Relaxed structures: amorphous Si72Y18Al10 oxide

A learned potential made each cell by melting and quenching, and DFT then relaxed it at 0 K.

A cell of the glass, with its volume free (Al4O65Si25Y6), relaxed in r2SCAN+rVV10:
100
Lattice="11.0965 0 0 0 11.0965 0 0 0 11.0965" pbc="T T T"
Si 0.643 8.934 0.034
O 0.777 10.545 0.029
O 1.681 1.862 0.071
O 3.676 6.076 0.217
Si 2.101 0.328 0.317
O 10.145 8.619 0.34
O 6.897 2.696 0.486
Si 9.917 4.307 0.496
O 10.727 5.699 0.575
O 8.752 10.839 0.743
O 7.732 8.274 0.909
O 1.599 8.156 1.017
Si 5.378 2.72 1.054
Y 1.717 6.058 1.123
Y 5.245 7.649 1.244
Si 8.911 9.341 1.23
O 4.787 1.288 1.452
O 2.562 0.099 1.84
O 4.792 9.691 1.759
O 9.971 3.391 1.853
Si 4.157 11.07 2.198
O 5.269 3.631 2.403
O 9.44 9.326 2.781
O 5.845 6.508 2.878
O 2.073 5.759 3.198
Si 10.288 3.13 3.432
O 8.297 5.838 3.592
O 0.131 1.818 3.697
O 4.247 0.207 3.795
O 7.088 9.3 3.826
O 6.521 1.955 4.03
Si 5.538 3.258 3.954
Si 6.766 5.937 4.02
O 10.795 4.523 4.064
Si 8.641 9.758 4.105
O 8.902 2.848 4.218
O 8.578 0.248 4.341
O 10.934 7.114 4.276
O 4.535 8.384 4.312
Al 9.722 5.816 4.514
Si 1.326 6.311 4.465
Si 7.945 1.675 4.721
O 4.192 2.757 4.705
O 6.195 4.553 4.683
O 0.43 10.345 4.73
O 1.985 7.882 4.787
Si 6.054 8.572 4.79
Si 0.638 0.835 4.908
Si 3.769 1.21 4.96
O 2.191 1.161 5.189
Al 0.101 8.701 5.194
O 6.705 7.128 5.261
O 9.301 8.967 5.391
Si 3.449 7.996 5.46
O 1.278 5.63 5.913
O 3.894 6.579 6.15
O 9.258 6.078 6.2
O 6.055 9.433 6.216
O 4.54 0.617 6.262
O 10.959 1.329 6.279
O 7.769 1.73 6.332
O 3.439 9.26 6.475
Si 4.705 10.226 6.839
O 0.528 8.151 6.941
Y 8.021 7.898 7.098
O 9.305 3.667 7.313
Al 1.022 6.386 7.447
Si 9.405 5.249 7.606
Si 8.422 2.36 7.652
Si 3.98 6.275 7.779
Si 10.974 1.013 7.858
O 5.149 7.364 8.115
O 0.218 10.549 8.081
O 10.784 5.675 8.317
O 2.499 6.515 8.338
Si 0.009 8.963 8.297
O 9.413 1.239 8.386
O 8.122 5.841 8.443
O 4.829 10.36 8.389
O 9.616 8.433 8.503
O 4.495 4.948 8.618
O 0.855 2.013 8.679
O 7.346 2.647 8.798
O 7.259 8.508 9.033
Si 5.9 7.815 9.466
O 0.871 8.459 9.571
Y 6.643 4.373 9.917
Si 4.776 10.421 9.998
Si 0.993 2.853 10.085
O 1.926 4.177 10.124
Al 3.589 4.735 10.185
O 4.912 8.789 10.333
O 6.052 0.135 10.431
Y 8.768 7.055 10.412
O 3.312 10.958 10.423
Y 7.872 1.082 10.517
O 10.558 3.249 10.491
O 6.306 6.586 10.459
O 4.67 3.521 10.899
O 8.488 4.824 11.016

A cell of the glass, with its volume free (Al3O65Si25Y7), relaxed in r2SCAN+rVV10:
100
Lattice="11.1785 0 0 0 11.1785 0 0 0 11.1785" pbc="T T T"
O 0.912 4.09 0.044
Si 8.343 5.423 0.022
O 0.019 8.486 0.212
O 6.763 0.534 0.264
O 8.919 6.943 0.25
O 2.035 10.283 0.438
O 4.674 6.479 0.475
O 9.386 4.38 0.653
O 6.958 5.309 0.814
O 4.524 1.564 1.163
Si 5.646 0.381 1.378
O 5.018 10.078 1.506
Si 1.085 3.861 1.613
Si 5.714 5.943 1.639
O 8.561 2.068 1.805
Si 9.395 3.41 1.917
O 2.287 2.818 1.957
Si 1.735 10.664 2.018
O 0.366 0.255 2.144
O 10.964 2.948 2.097
Si 3.504 1.875 2.373
O 5.101 4.707 2.504
O 1.176 5.186 2.462
O 6.155 7.158 2.579
O 2.912 0.383 2.766
O 6.408 0.526 2.849
Al 8.133 0.791 2.862
Y 6.302 9.221 2.919
O 1.721 9.292 2.927
O 8.541 10.178 2.96
O 9.034 4.31 3.231
O 4.255 2.477 3.671
Y 0.09 1.418 3.898
Si 4.702 4.061 3.95
O 9.103 1.171 4.32
Si 1.029 9.059 4.368
Si 9.246 9.79 4.376
O 0.438 7.542 4.488
O 9.138 8.154 4.481
O 10.886 10.088 4.537
O 3.462 4.84 4.564
Y 1.411 5.284 4.551
O 11.095 3.485 4.734
Si 9.666 4.241 4.718
O 5.994 3.946 4.937
O 5.485 9.473 4.942
O 1.856 1.065 5.169
O 10.183 5.715 5.212
Si 10.162 7.3 5.469
O 2.145 9.292 5.539
O 8.335 10.288 5.637
Y 3.859 10.758 5.554
O 8.545 3.706 5.697
Al 8.47 0.875 5.992
Si 6.997 3.336 6.047
O 6.952 1.721 6.153
Y 6.758 8.326 6.347
Si 2.08 1.726 6.613
O 1.919 3.338 6.589
O 1.902 6.015 6.722
O 8.829 7.299 6.775
O 11.069 7.978 6.798
O 9.763 1.367 7.046
O 5.281 6.901 6.988
O 3.479 1.121 7.158
O 6.824 4.111 7.444
Si 2.378 4.648 7.458
Y 2.215 8.086 7.488
O 3.98 4.618 7.573
O 1.057 1.011 7.716
O 3.897 9.637 7.702
Si 9.79 8.092 7.833
O 9.352 9.609 8.009
Si 4.765 5.923 8.13
O 6.52 9.265 8.177
Si 10.729 1.418 8.312
Si 5.141 9.681 8.828
O 1.679 4.573 8.894
O 7.861 0.366 8.986
O 3.617 6.782 9.037
O 10.941 2.826 9.085
Si 6.822 4.21 9.057
Y 2.774 0.295 9.243
O 10.142 7.443 9.248
O 5.744 5.418 9.298
O 1.594 9.326 9.268
Si 9.052 10.56 9.311
O 5.056 0.074 9.351
O 10.42 0.277 9.44
O 6.446 2.792 9.671
O 8.167 4.929 9.662
Al 6.525 1.075 9.824
Si 1.142 3.355 9.818
O 2.178 2.137 9.962
O 4.738 8.761 10.122
O 8.936 9.478 10.539
Si 3.958 7.4 10.567
Si 9.777 8.094 10.716
Si 1.48 8.925 10.845
O 2.494 7.722 11.171

A cell of the glass, with its volume free (Al4O65Si25Y6), relaxed in r2SCAN+rVV10:
100
Lattice="11.1368 0 0 0 11.1368 0 0 0 11.1368" pbc="T T T"
O 6.311 8.712 0.219
Si 4.146 0.612 0.336
O 10.847 8.075 0.418
O 5.749 0.376 0.462
O 3 5.776 0.558
O 7.255 6.41 0.643
Y 9.894 10.219 0.616
O 1.025 10.59 0.714
Si 2.203 9.488 0.781
O 3.582 10.309 0.785
O 7.752 2.395 0.869
O 5.55 4.231 1.135
O 3.602 1.819 1.312
Y 1.053 1.563 1.602
Si 6.546 5.373 1.646
O 10.102 5.796 1.566
O 1.221 4.298 1.738
Si 10.103 7.397 1.679
Al 6.932 7.974 1.731
O 8.754 8.261 1.762
O 10.024 3.279 1.934
Si 2.573 5.209 1.971
O 10.226 0.57 2.145
Al 4.649 3.057 2.068
Si 8.401 3.164 2.121
O 2.166 8.75 2.239
Si 10.87 4.609 2.314
O 7.767 4.604 2.407
O 5.904 6.582 2.6
O 3.613 4.298 2.84
O 6.626 9.306 2.828
O 11.019 7.676 2.975
O 5.652 2.142 3.132
O 2.286 6.369 3.141
Si 1.448 7.788 3.323
O 8.248 2.418 3.567
O 0.808 2.234 3.776
O 11.082 4.743 3.919
Y 10.023 0.94 4.206
Si 6.804 1.842 4.165
Si 6.627 9.988 4.237
O 7.43 0.312 4.316
Y 4.583 6.087 4.329
O 5.143 10.44 4.701
Si 0.581 3.489 4.772
O 0.113 10.514 4.77
O 1.426 8.194 4.876
O 6.318 5.107 5.062
O 4.216 7.99 5.153
O 7.38 9.067 5.351
O 2.698 10.268 5.54
O 6.455 2.471 5.607
Si 4.138 9.525 5.598
Si 1.192 9.667 5.572
O 10.49 2.92 5.696
O 1.739 3.961 5.766
O 4.235 4.03 5.949
Si 5.899 3.948 6.061
Si 2.895 3.916 6.915
Si 7.731 9.117 6.925
O 0.71 9.598 7.132
O 4.674 9.698 7.133
Si 10.08 3.331 7.242
O 9.318 9.002 7.152
O 8.641 2.65 7.366
O 7.195 10.752 7.378
O 10.202 4.949 7.529
O 6.254 4.196 7.607
O 2.923 2.502 7.739
O 9.812 0.284 7.763
O 5.068 1.094 7.845
O 2.836 5.132 7.938
O 6.935 8.14 7.861
Si 10.437 9.95 7.871
Al 8.281 1.071 8.012
Si 5.59 10.712 7.96
O 0.068 2.701 8.244
Si 4.033 1.939 8.775
Si 10.567 5.769 8.926
O 0.724 6.833 8.962
Si 5.852 4.329 9.163
O 7.35 1.491 9.428
O 9.297 6.602 9.419
O 10.701 9.582 9.438
O 5.672 10.16 9.444
O 4.731 3.214 9.512
O 5.34 5.841 9.485
Y 3.072 6.338 9.659
Y 7.241 7.119 9.714
Si 11.059 3.027 9.839
O 3.577 0.96 9.978
O 7.24 4.071 9.996
O 0.01 4.652 9.983
Al 0.486 8.215 9.999
O 9.527 2.635 10.211
Si 7.932 2.631 10.39
O 2.155 8.466 10.607
O 8.086 10.443 10.723
O 0.915 2.255 10.785
Si 6.504 10.259 10.841

A cell of the glass, with its volume free (Al3O67Si26Y7), relaxed in r2SCAN+rVV10:
103
Lattice="11.2322 0 0 0 11.2322 0 0 0 11.2322" pbc="T T T"
Si 8.328 1.332 0.141
O 1.47 2.565 0.218
Al 5.344 2.003 0.278
O 10.522 6.374 0.333
O 4.295 9.05 0.354
O 8.818 11.086 0.565
O 4.339 4.776 0.834
Si 9.028 6.539 0.95
O 10.407 3.666 1.16
O 8.147 2.41 1.337
O 8.335 5.128 1.308
Si 0.52 2.849 1.527
O 5.129 6.998 1.832
Si 4.858 8.584 1.798
Si 8.95 3.722 1.869
O 11.168 1.364 1.969
O 5.144 2.293 1.961
Y 8.227 9.549 2.023
O 9.178 7.616 2.13
O 6.166 9.433 2.122
Si 4.368 5.616 2.243
O 10.62 10.082 2.239
O 1.236 3.659 2.675
O 2.902 5.876 2.814
O 3.768 8.856 3.023
O 3.876 0.218 3.072
Si 10.95 0.198 3.066
Si 4.518 1.712 3.284
O 5.259 4.853 3.379
O 8.906 3.687 3.468
Al 1.56 5.105 3.571
O 1.074 0.114 3.938
Si 3.926 10.128 3.97
O 9.789 0.506 4.208
O 3.41 2.529 4.151
O 8.541 9.48 4.185
O 5.722 1.434 4.328
O 0.325 6.133 4.283
Y 10.013 7.666 4.284
O 8.571 6.161 4.386
Si 8.559 4.618 4.793
O 5.357 10.031 4.898
Si 5.631 5.05 4.96
Si 8.84 10.768 5.093
O 1.931 4.425 5.217
O 2.89 10.189 5.232
O 7.021 4.282 5.294
O 5.633 6.628 5.293
Si 1.254 10.479 5.283
Si 5.934 0.321 5.441
O 0.303 9.187 5.38
Si 3.141 3.396 5.487
O 7.511 0.296 5.585
O 4.493 4.217 5.864
O 9.664 4.26 5.924
Al 5.686 8.208 5.934
Y 0.139 5.32 6.34
O 9.961 7.144 6.621
O 9.3 10.264 6.597
O 1.109 0.012 6.708
O 2.537 2.422 6.715
O 7.124 8.76 6.676
O 5.198 0.687 6.831
O 4.254 8.396 6.865
Si 8.06 9.66 7.604
Y 3.234 11.071 7.604
O 2.373 6.498 7.687
Y 11.176 9.539 7.729
O 8.581 1.821 7.946
Si 3.143 7.947 7.918
O 2.071 9.141 7.928
Si 1.519 2.599 8.02
O 11.176 2.289 8.117
Si 9.213 7.077 8.054
O 1.475 4.234 8.235
Y 6.615 1.39 8.542
O 7.764 6.512 8.523
O 9.077 8.672 8.481
O 7.364 10.7 8.534
Si 9.895 1.47 8.781
O 10.394 6.336 8.921
Si 2.306 5.453 8.967
O 10.45 11.174 9.036
O 2.332 1.655 9.071
O 4.436 10.361 9.213
O 3.771 7.783 9.399
O 3.685 4.865 9.475
O 6.222 8.431 9.786
Si 6.991 7.019 9.897
Si 4.694 9.001 10.019
O 1.435 6.114 10.142
O 0.086 8.498 10.091
Si 0.014 6.892 10.229
O 9.459 1.899 10.334
O 5.553 3.268 10.276
O 5.984 5.853 10.282
Si 4.896 4.713 10.553
O 6.792 1.161 10.817
Si 2.323 1.343 10.753
O 1.57 11.191 10.933
O 3.858 1.277 11.089
O 8.102 7.288 11.059
Y 10.93 10.394 11.179

A cell of the glass, with its volume free (Al4O65Si25Y6), relaxed in r2SCAN+rVV10:
100
Lattice="11.1976 0 0 0 11.1976 0 0 0 11.1976" pbc="T T T"
Si 2.559 0.512 0.029
Al 0.324 3.464 0.049
O 2.883 6.371 0.072
Si 8.762 9.401 0.129
O 7.26 3.759 0.251
O 4.302 4.279 0.287
Y 11.008 6.957 0.333
Si 4.084 9.209 0.259
O 5.587 8.814 0.681
O 5.455 1.977 0.781
Si 7.064 2.241 0.831
O 9.091 5.573 0.971
O 0.503 4.99 1.117
Si 3.661 5.458 1.166
O 1.121 2.702 1.448
O 2.946 8.942 1.419
O 2.037 0.275 1.571
O 8.132 9.516 1.599
O 4.676 6.445 1.963
Al 6.692 8.71 2.097
Si 1.274 4.139 2.304
O 2.745 4.821 2.329
O 7.543 2.278 2.384
Si 2.59 10.172 2.425
O 7.167 6.924 2.497
O 6.017 4.428 2.727
Al 8.772 5.994 2.652
Si 5.855 6.011 2.971
O 3.926 10.768 3.094
O 10.108 7.018 3.211
Y 1.009 1.516 3.443
Si 7.212 3.509 3.391
O 1.423 9.954 3.461
O 8.408 4.571 3.591
O 5.909 9.143 3.568
O 10.308 0.871 3.848
O 0.851 3.666 3.754
O 10.066 9.487 4.183
Si 4.817 10.082 4.273
O 5.631 6.31 4.525
Si 10.107 7.912 4.594
O 6.551 2.907 4.738
Si 9.593 10.957 4.726
O 3.704 9.146 5.132
O 8.08 11.061 5.099
O 8.672 7.517 5.291
O 5.311 11.149 5.32
O 1.931 0.837 5.535
O 3.879 2.583 5.527
Y 1.285 9.855 5.555
O 0.112 7.872 5.716
Si 5.414 3.015 5.861
Si 5.447 6.07 6.11
O 10.436 10.959 6.229
O 5.27 4.518 6.428
Si 2.748 1.877 6.481
O 4.164 6.942 6.541
Si 3.871 8.538 6.671
Y 6.812 10.708 6.715
Si 8.191 7.37 6.821
O 6.787 6.543 6.918
O 5.967 2.069 7.078
O 1.704 2.953 7.128
O 2.371 8.876 7.22
O 5.127 9.154 7.48
O 9.392 6.55 7.591
O 7.837 8.749 7.566
O 3.588 1.192 7.746
Si 10.157 0.228 7.772
O 10.546 4.161 7.816
O 10.924 1.582 8.118
Y 0.752 7.59 8.114
O 8.597 0.354 8.202
Si 0.482 3.025 8.207
Si 5.061 1.568 8.346
O 10.905 10.169 8.548
Si 9.827 5.366 8.64
O 2.437 6.541 8.704
O 5.98 0.32 8.856
Y 6.192 8.222 9.199
O 5.004 2.727 9.458
O 10.967 6.081 9.544
O 5.082 6.418 9.517
O 8.556 5.009 9.567
Al 7.567 0.274 9.669
O 1.017 3.307 9.685
Si 3.547 6.805 9.801
O 3.796 8.461 10.046
Si 0.182 10.095 10.133
O 0.745 8.588 10.243
O 7.637 9.8 10.182
O 1.311 0.051 10.313
O 3.041 2.002 10.96
Si 4.462 2.774 10.987
O 9.203 7.91 10.985
O 7.796 1.202 11.071
O 9.829 3.289 11.086
Si 8.686 4.408 11.095
O 10.1 10.376 11.1
O 3.879 10.777 11.064
